Relaxed structures: P63/mmc Nb2AlC(0001) on I41/a CaZnF4(101)

8 cells of Nb2AlC(0001) on 2 of CaZnF4(101), with [1-100] along [010]; the film is strained by −2.2% and −2.3% in the plane and +1.8% along its normal. The learned potential PET-MAD placed the film on the substrate, for up to three pairs of terminations. DFT then relaxed up to 6 Å on each side of the interface, with the rest of the substrate held and the rest of the film rigid, and the same atoms of each slab alone.

The interface (16 Al, 16 C, 16 Ca, 64 F, 32 Nb and 16 Zn atoms), relaxed in r2SCAN+rVV10:
160
Lattice="5.2394 0 0 0 12.1127 0 0 0 46.08" pbc="T T F"
F 0.774 0.296 7.051
F 3.394 6.352 7.051
Zn 5.035 1.697 7.848
Zn 2.415 7.754 7.848
F 3.686 3.233 7.899
F 1.067 9.29 7.899
F 0.918 3.272 8.116
F 3.538 9.328 8.116
Ca 4.73 5.13 8.45
Ca 2.11 11.187 8.45
F 3.447 0.829 8.578
F 0.827 6.885 8.578
F 0.854 0.863 9.609
F 3.474 6.92 9.609
Ca 2.382 2.659 9.7
Ca 5.002 8.715 9.7
F 1.125 4.817 10.273
F 3.744 10.873 10.273
F 3.79 4.351 10.498
F 1.17 10.407 10.498
Zn 4.965 0.068 11.032
Zn 2.345 6.124 11.032
F 3.779 1.614 11.239
F 1.159 7.67 11.239
F 1.252 2.659 11.697
F 3.871 8.715 11.697
Zn 5.146 4.036 11.944
Zn 2.527 10.092 11.944
F 0.955 0.074 12.524
F 3.575 6.13 12.524
F 0.955 5.469 12.841
F 3.575 11.525 12.841
Ca 2.62 1.524 13.238
Ca 0 7.58 13.238
F 3.891 3.498 13.35
F 1.271 9.555 13.35
F 1.348 3.144 14.307
F 3.968 9.2 14.307
Ca 2.62 5.118 14.419
Ca 0 11.175 14.419
F 4.285 1.173 14.816
F 1.665 7.23 14.816
F 1.665 0.512 15.133
F 4.285 6.569 15.133
Zn 0 2.657 15.6
Zn 2.62 8.713 15.6
F 3.891 3.97 16.029
F 1.271 10.026 16.029
F 1.348 4.938 16.352
F 3.968 10.995 16.352
Zn 2.62 0.195 16.781
Zn 0 6.252 16.781
F 0.955 2.34 17.247
F 3.575 8.396 17.247
F 3.575 1.679 17.565
F 0.955 7.735 17.565
Ca 2.62 3.79 17.962
Ca 0 9.846 17.962
F 3.891 5.764 18.074
F 1.271 11.821 18.074
F 1.348 5.41 19.031
F 3.968 11.467 19.031
Ca 0 1.328 19.143
Ca 2.62 7.385 19.143
F 4.285 3.44 19.54
F 1.665 9.496 19.54
F 1.665 2.779 19.857
F 4.285 8.835 19.857
Zn 5.226 4.899 20.322
Zn 2.601 11.013 20.286
F 1.219 0.15 20.767
F 4.004 6.352 20.82
F 3.885 1.055 20.976
F 1.429 7.236 21.089
Zn 2.574 2.349 21.55
Zn 5.117 8.307 21.506
F 0.875 4.673 22.019
F 3.471 10.613 21.971
F 3.494 3.973 22.095
F 0.707 9.901 22.263
F 1.062 2.019 22.699
Ca 2.565 5.997 22.704
Ca 5.165 12.104 22.682
F 3.834 8.005 22.948
F 3.72 1.734 23.452
Ca 2.375 9.564 23.648
F 1.235 7.535 23.735
Ca 5.082 3.572 23.766
F 1.862 11.756 23.86
F 4.254 5.603 24.089
F 1.627 4.372 24.929
F 4.514 11.683 24.912
Zn 2.861 0.933 25.018
Zn 4.997 7.166 25.097
F 0.295 2.228 25.636
F 3.002 9.924 25.774
Nb 1.431 4.095 27.056
Nb 4.049 11.58 27.142
Nb 1.359 1.019 27.242
Nb 4.023 2.484 27.239
Nb 4.015 5.587 27.26
Nb 1.413 7.087 27.294
Nb 4.037 8.568 27.262
Nb 1.42 10.075 27.317
C 3.138 0.985 28.448
C 0.543 2.555 28.441
C 3.139 4.016 28.423
C 0.537 5.537 28.454
C 3.166 7.061 28.525
C 0.537 8.581 28.526
C 3.164 10.111 28.508
C 0.524 11.595 28.479
Nb 2.265 2.519 29.735
Nb 4.894 4.02 29.735
Nb 4.887 1.002 29.757
Nb 2.284 5.518 29.752
Nb 4.912 7.049 29.792
Nb 2.289 8.57 29.8
Nb 4.896 10.104 29.786
Nb 2.281 11.619 29.773
Al 1.405 1.001 32.035
Al 4.025 2.515 32.035
Al 1.405 4.029 32.035
Al 4.025 5.543 32.035
Al 1.405 7.057 32.035
Al 4.025 8.572 32.035
Al 1.405 10.086 32.035
Al 4.025 11.6 32.035
Nb 4.897 1.003 34.299
Nb 2.278 2.517 34.299
Nb 4.897 4.031 34.299
Nb 2.278 5.545 34.299
Nb 4.897 7.06 34.299
Nb 2.278 8.574 34.299
Nb 4.897 10.088 34.299
Nb 2.278 11.602 34.299
C 3.148 1.002 35.579
C 0.529 2.517 35.579
C 3.148 4.031 35.579
C 0.529 5.545 35.579
C 3.148 7.059 35.579
C 0.529 8.573 35.579
C 3.148 10.087 35.579
C 0.529 11.601 35.579
Nb 1.403 1.001 36.844
Nb 4.023 2.515 36.844
Nb 1.403 4.029 36.844
Nb 4.023 5.543 36.844
Nb 1.403 7.057 36.844
Nb 4.023 8.572 36.844
Nb 1.403 10.086 36.844
Nb 4.023 11.6 36.844
Al 4.906 1.003 39.1
Al 2.286 2.517 39.1
Al 4.906 4.031 39.1
Al 2.286 5.545 39.1
Al 4.906 7.059 39.1
Al 2.286 8.573 39.1
Al 4.906 10.087 39.1
Al 2.286 11.601 39.1

The strained slab of P63/mmc Nb2AlC(0001) alone (16 Al, 16 C and 32 Nb atoms), relaxed in r2SCAN+rVV10:
64
Lattice="5.2394 0 0 0 12.1127 0 0 0 25.6" pbc="T T F"
Nb 1.152 0.927 6.859
Nb 3.772 2.441 6.859
Nb 1.152 3.955 6.859
Nb 3.772 5.469 6.859
Nb 1.152 6.983 6.859
Nb 3.772 8.497 6.859
Nb 1.152 10.011 6.859
Nb 3.772 11.525 6.859
C 2.896 0.927 8.089
C 0.276 2.441 8.089
C 2.896 3.955 8.089
C 0.276 5.469 8.089
C 2.896 6.983 8.089
C 0.276 8.497 8.089
C 2.896 10.011 8.089
C 0.276 11.525 8.089
Nb 4.641 0.927 9.375
Nb 2.022 2.441 9.375
Nb 4.641 3.955 9.375
Nb 2.022 5.469 9.375
Nb 4.641 6.983 9.375
Nb 2.022 8.497 9.375
Nb 4.641 10.011 9.375
Nb 2.022 11.525 9.375
Al 1.149 0.927 11.652
Al 3.769 2.442 11.652
Al 1.149 3.956 11.652
Al 3.769 5.47 11.652
Al 1.149 6.984 11.652
Al 3.769 8.498 11.652
Al 1.149 10.012 11.652
Al 3.769 11.526 11.652
Nb 4.641 0.93 13.915
Nb 2.021 2.444 13.915
Nb 4.641 3.958 13.915
Nb 2.021 5.472 13.915
Nb 4.641 6.986 13.915
Nb 2.021 8.5 13.915
Nb 4.641 10.014 13.915
Nb 2.021 11.528 13.915
C 2.892 0.929 15.196
C 0.272 2.443 15.196
C 2.892 3.957 15.196
C 0.272 5.471 15.196
C 2.892 6.985 15.196
C 0.272 8.499 15.196
C 2.892 10.014 15.196
C 0.272 11.528 15.196
Nb 1.146 0.927 16.461
Nb 3.766 2.442 16.461
Nb 1.146 3.956 16.461
Nb 3.766 5.47 16.461
Nb 1.146 6.984 16.461
Nb 3.766 8.498 16.461
Nb 1.146 10.012 16.461
Nb 3.766 11.526 16.461
Al 4.649 0.929 18.716
Al 2.03 2.443 18.716
Al 4.649 3.957 18.716
Al 2.03 5.471 18.716
Al 4.649 6.986 18.716
Al 2.03 8.5 18.716
Al 4.649 10.014 18.716
Al 2.03 11.528 18.716

The interface (16 Al, 16 C, 16 Ca, 64 F, 32 Nb and 16 Zn atoms), relaxed in r2SCAN+rVV10:
160
Lattice="5.2394 0 0 0 12.1127 0 0 0 46.08" pbc="T T F"
F 0.774 0.296 7.058
F 3.394 6.352 7.058
Zn 5.035 1.697 7.856
F 3.686 3.233 7.906
Zn 2.415 7.754 7.856
F 1.067 9.29 7.906
F 0.918 3.272 8.124
F 3.538 9.328 8.124
Ca 4.73 5.13 8.457
Ca 2.11 11.187 8.457
F 3.447 0.829 8.585
F 0.827 6.885 8.585
F 0.854 0.863 9.616
F 3.474 6.92 9.616
Ca 2.382 2.659 9.708
Ca 5.002 8.715 9.708
F 1.125 4.817 10.28
F 3.744 10.873 10.28
F 3.79 4.351 10.505
F 1.17 10.407 10.505
Zn 4.965 0.068 11.039
Zn 2.345 6.124 11.039
F 3.779 1.614 11.246
F 1.159 7.67 11.246
F 1.252 2.659 11.705
F 3.871 8.715 11.705
Zn 5.146 4.036 11.952
Zn 2.527 10.092 11.952
F 0.955 0.074 12.531
F 3.575 6.13 12.531
F 0.955 5.469 12.848
F 3.575 11.525 12.848
Ca 2.62 1.524 13.245
Ca 0 7.58 13.245
F 3.891 3.498 13.357
F 1.271 9.555 13.357
F 1.348 3.144 14.314
F 3.968 9.2 14.314
Ca 2.62 5.118 14.426
Ca 0 11.175 14.426
F 4.285 1.173 14.823
F 1.665 7.23 14.823
F 1.665 0.512 15.14
F 4.285 6.569 15.14
Zn 0 2.657 15.607
Zn 2.62 8.713 15.607
F 3.891 3.97 16.036
F 1.271 10.026 16.036
F 1.348 4.938 16.359
F 3.968 10.995 16.359
Zn 2.62 0.195 16.788
Zn 0 6.252 16.788
F 0.955 2.34 17.255
F 3.575 8.396 17.255
F 3.575 1.679 17.572
F 0.955 7.735 17.572
Ca 2.62 3.79 17.969
Ca 0 9.846 17.969
F 3.891 5.764 18.081
F 1.271 11.821 18.081
F 1.348 5.41 19.038
F 3.968 11.467 19.038
Ca 0 1.328 19.15
Ca 2.62 7.385 19.15
F 4.285 3.44 19.547
F 1.665 9.496 19.547
F 1.665 2.779 19.864
F 4.285 8.835 19.864
Zn 0.005 4.893 20.318
Zn 2.617 10.98 20.329
F 1.225 0.144 20.801
F 3.943 6.276 20.767
F 3.892 1.043 20.974
F 1.32 7.167 21.035
Zn 5.084 8.299 21.546
Zn 2.516 2.258 21.569
F 0.867 4.598 22.022
F 3.359 10.652 22.092
F 3.415 3.879 22.153
F 0.671 9.849 22.332
Ca 2.563 6.011 22.593
Ca 5.071 12.038 22.674
F 1.012 1.933 22.762
F 3.629 8.037 22.773
F 3.589 1.559 23.494
Ca 5.012 3.506 23.744
F 1.171 7.451 23.735
F 4.324 5.637 23.88
Ca 2.297 9.496 23.882
F 1.597 11.617 23.987
Zn 2.255 1.112 24.989
Zn 0.023 6.766 25.224
F 1.298 4.416 25.387
F 3.832 9.035 25.517
F 4.045 11.911 25.456
F 3.929 3.189 25.602
Al 1.381 1.481 27.232
Al 1.33 4.543 27.188
Al 4.032 12.02 27.23
Al 3.924 3.015 27.324
Al 4.083 6.093 27.321
Al 1.301 7.655 27.309
Al 4.006 9.049 27.293
Al 1.327 10.425 27.319
Nb 4.863 1.477 29.408
Nb 2.228 3.008 29.428
Nb 4.863 4.535 29.443
Nb 2.233 6.054 29.452
Nb 4.858 7.567 29.521
Nb 2.248 9.058 29.546
Nb 4.859 10.564 29.48
Nb 2.239 12.062 29.452
C 3.107 1.493 30.708
C 0.483 2.999 30.713
C 3.107 4.518 30.721
C 0.49 12.09 30.733
C 0.492 6.03 30.757
C 3.107 7.53 30.786
C 0.492 9.071 30.796
C 3.109 10.581 30.772
Nb 1.359 1.493 31.999
Nb 3.976 2.998 31.996
Nb 1.359 4.508 32.011
Nb 3.975 6.017 32.029
Nb 1.355 7.539 32.048
Nb 1.357 10.588 32.046
Nb 3.978 12.099 32.01
Nb 3.976 9.065 32.054
Al 4.851 1.49 34.292
Al 2.231 3.004 34.292
Al 4.851 4.518 34.292
Al 2.231 6.032 34.292
Al 4.851 7.546 34.292
Al 2.231 9.06 34.292
Al 4.851 10.574 34.292
Al 2.231 12.088 34.292
Nb 1.357 1.489 36.554
Nb 3.977 3.003 36.554
Nb 1.357 4.517 36.554
Nb 3.977 6.031 36.554
Nb 1.357 7.545 36.554
Nb 3.977 9.059 36.554
Nb 1.357 10.574 36.554
Nb 3.977 12.088 36.554
C 3.102 1.487 37.876
C 0.482 3.001 37.876
C 3.102 4.515 37.876
C 0.482 6.029 37.876
C 3.102 7.543 37.876
C 0.482 9.057 37.876
C 3.102 10.571 37.876
C 0.482 12.085 37.876
Nb 4.849 1.487 39.061
Nb 2.229 3.002 39.061
Nb 4.849 4.516 39.061
Nb 2.229 6.03 39.061
Nb 4.849 7.544 39.061
Nb 2.229 9.058 39.061
Nb 4.849 10.572 39.061
Nb 2.229 12.086 39.061

The strained slab of P63/mmc Nb2AlC(0001) alone (16 Al, 16 C and 32 Nb atoms), relaxed in r2SCAN+rVV10:
64
Lattice="5.2394 0 0 0 12.1127 0 0 0 25.6" pbc="T T F"
Al 1.356 1.428 6.882
Al 3.976 2.942 6.882
Al 1.356 4.457 6.882
Al 3.976 5.971 6.882
Al 1.356 7.485 6.882
Al 3.976 8.998 6.882
Al 1.356 10.513 6.881
Al 3.976 12.027 6.882
Nb 4.848 1.428 9.131
Nb 2.228 2.942 9.131
Nb 4.848 4.456 9.131
Nb 2.228 5.97 9.131
Nb 4.848 7.484 9.132
Nb 2.228 8.998 9.131
Nb 4.848 10.512 9.131
Nb 2.228 12.027 9.131
C 3.098 1.428 10.411
C 0.479 2.942 10.411
C 3.098 4.456 10.411
C 0.479 5.97 10.411
C 3.098 7.484 10.411
C 0.479 8.998 10.411
C 3.098 10.512 10.411
C 0.479 12.027 10.411
Nb 1.349 1.428 11.682
Nb 3.968 2.942 11.682
Nb 1.349 4.456 11.682
Nb 3.968 5.97 11.682
Nb 1.349 7.484 11.682
Nb 3.968 8.998 11.682
Nb 1.349 10.512 11.682
Nb 3.968 12.027 11.682
Al 4.844 1.427 13.949
Al 2.224 2.941 13.949
Al 4.844 4.455 13.949
Al 2.224 5.969 13.949
Al 4.844 7.483 13.949
Al 2.224 8.997 13.949
Al 4.844 10.511 13.949
Al 2.224 12.025 13.949
Nb 1.35 1.426 16.212
Nb 3.97 2.941 16.212
Nb 1.35 4.455 16.212
Nb 3.97 5.969 16.212
Nb 1.35 7.483 16.212
Nb 3.97 8.997 16.212
Nb 1.35 10.511 16.212
Nb 3.97 12.025 16.212
C 3.096 1.424 17.533
C 0.476 2.938 17.533
C 3.096 4.452 17.533
C 0.476 5.966 17.533
C 3.096 7.48 17.533
C 0.476 8.995 17.533
C 3.096 10.509 17.533
C 0.476 12.023 17.533
Nb 4.842 1.425 18.718
Nb 2.223 2.939 18.718
Nb 4.842 4.453 18.718
Nb 2.223 5.967 18.718
Nb 4.842 7.481 18.718
Nb 2.223 8.995 18.718
Nb 4.842 10.509 18.718
Nb 2.223 12.023 18.718

The interface (16 Al, 16 C, 16 Ca, 64 F, 32 Nb and 16 Zn atoms), relaxed in r2SCAN+rVV10:
160
Lattice="5.2394 0 0 0 12.1127 0 0 0 46.08" pbc="T T F"
F 3.365 4.997 6.881
F 0.745 11.053 6.881
Ca 2.183 0.522 7.427
Ca 4.803 6.578 7.427
F 1.181 2.566 7.616
F 3.8 8.622 7.616
F 3.745 2.09 7.811
F 1.126 8.147 7.811
Zn 2.462 3.927 8.209
Zn 5.082 9.983 8.209
F 0.973 5.258 8.519
F 3.593 11.315 8.519
F 1.077 0.466 9.272
Zn 5.051 2.015 9.265
F 3.697 6.523 9.272
Zn 2.431 8.072 9.265
F 3.569 3.847 9.822
F 0.949 9.904 9.822
F 0.923 3.213 10.309
F 3.543 9.269 10.309
F 3.832 1.248 10.615
F 1.213 7.304 10.615
Ca 5.212 5.331 10.686
Ca 2.592 11.387 10.686
Ca 2.617 2.838 11.832
Ca 5.237 8.895 11.832
F 1.453 0.855 11.864
F 4.073 6.911 11.864
F 1.665 4.963 12.226
F 4.285 11.02 12.226
F 4.285 4.302 12.543
F 1.665 10.358 12.543
Zn 0 0.39 13.01
Zn 2.62 6.447 13.01
F 3.891 1.704 13.439
F 1.271 7.76 13.439
F 1.348 2.672 13.761
F 3.968 8.729 13.761
Zn 0 3.985 14.19
Zn 2.62 10.042 14.19
F 0.955 0.074 14.657
F 3.575 6.13 14.657
F 0.955 5.469 14.974
F 3.575 11.525 14.974
Ca 2.62 1.524 15.371
Ca 0 7.58 15.371
F 3.891 3.498 15.483
F 1.271 9.555 15.483
F 1.348 3.144 16.441
F 3.968 9.2 16.441
Ca 2.62 5.118 16.552
Ca 0 11.175 16.552
F 4.285 1.173 16.95
F 1.665 7.23 16.95
F 1.665 0.512 17.267
F 4.285 6.569 17.267
Zn 0 2.657 17.733
Zn 2.62 8.713 17.733
F 3.891 3.97 18.163
F 1.271 10.026 18.163
F 1.348 4.938 18.485
F 3.968 10.995 18.485
Zn 2.62 0.195 18.914
Zn 0 6.252 18.914
F 0.955 2.34 19.381
F 3.575 8.396 19.381
F 3.575 1.679 19.698
F 0.955 7.735 19.698
Ca 2.639 3.797 20.122
Ca 0.022 9.815 20.097
F 3.872 5.763 20.175
F 1.273 11.834 20.194
F 3.951 11.428 21.004
Ca 5.181 1.288 21.211
F 1.419 5.405 21.258
Ca 2.643 7.412 21.285
F 1.71 9.569 21.705
F 4.213 3.387 21.861
F 1.553 2.719 22.041
F 4.449 8.607 21.952
Zn 2.626 11.154 22.379
Zn 0.244 4.667 22.596
F 1.031 0.036 22.805
F 4.084 5.96 22.915
F 3.571 0.991 22.952
F 1.438 7.49 23.339
Zn 0.064 8.922 23.692
F 3.917 10.518 23.679
Zn 2.534 2.531 23.768
F 1.644 4.376 23.976
Ca 4.963 0.157 24.587
Ca 2.777 6.319 24.637
F 1.014 10.121 24.98
F 1.473 1.493 25.133
F 4.035 2.45 25.054
F 4.047 8.204 25.05
Nb 1.337 10.088 27.233
Nb 1.346 0.998 27.341
Nb 4.011 2.504 27.285
Nb 3.945 8.519 27.276
Nb 1.341 4.091 27.422
Nb 3.957 5.53 27.504
Nb 1.325 7.019 27.485
Nb 3.947 11.59 27.497
C 4.849 1.013 28.623
C 2.234 2.521 28.57
C 2.212 8.586 28.589
C 4.843 10.053 28.583
C 2.176 11.593 28.615
C 4.843 3.998 28.652
C 2.207 5.532 28.708
C 4.812 7.076 28.672
Nb 3.087 1.006 29.89
Nb 0.476 2.501 29.892
Nb 3.087 4.004 29.92
Nb 3.074 7.081 29.935
Nb 0.462 8.593 29.888
Nb 3.078 10.075 29.884
Nb 0.471 11.588 29.901
Nb 0.458 5.537 29.964
Al 1.34 0.997 32.185
Al 3.959 2.511 32.185
Al 1.34 4.025 32.185
Al 3.959 5.539 32.185
Al 1.34 7.053 32.185
Al 3.959 8.567 32.185
Al 1.34 10.081 32.185
Al 3.959 11.595 32.185
Nb 3.087 0.999 34.449
Nb 0.468 2.513 34.449
Nb 3.087 4.027 34.449
Nb 0.468 5.541 34.449
Nb 3.087 7.055 34.449
Nb 0.468 8.569 34.449
Nb 3.087 10.084 34.449
Nb 0.468 11.598 34.449
C 4.836 0.998 35.729
C 2.216 2.512 35.729
C 4.836 4.027 35.729
C 2.216 5.541 35.729
C 4.836 7.055 35.729
C 2.216 8.569 35.729
C 4.836 10.083 35.729
C 2.216 11.597 35.729
Nb 1.342 0.997 36.994
Nb 3.962 2.511 36.994
Nb 1.342 4.025 36.994
Nb 3.962 5.539 36.994
Nb 1.342 7.053 36.994
Nb 3.962 8.567 36.994
Nb 1.342 10.081 36.994
Nb 3.962 11.595 36.994
Al 3.079 0.999 39.249
Al 0.459 2.513 39.249
Al 3.079 4.027 39.249
Al 0.459 5.541 39.249
Al 3.079 7.055 39.249
Al 0.459 8.569 39.249
Al 3.079 10.083 39.249
Al 0.459 11.597 39.249
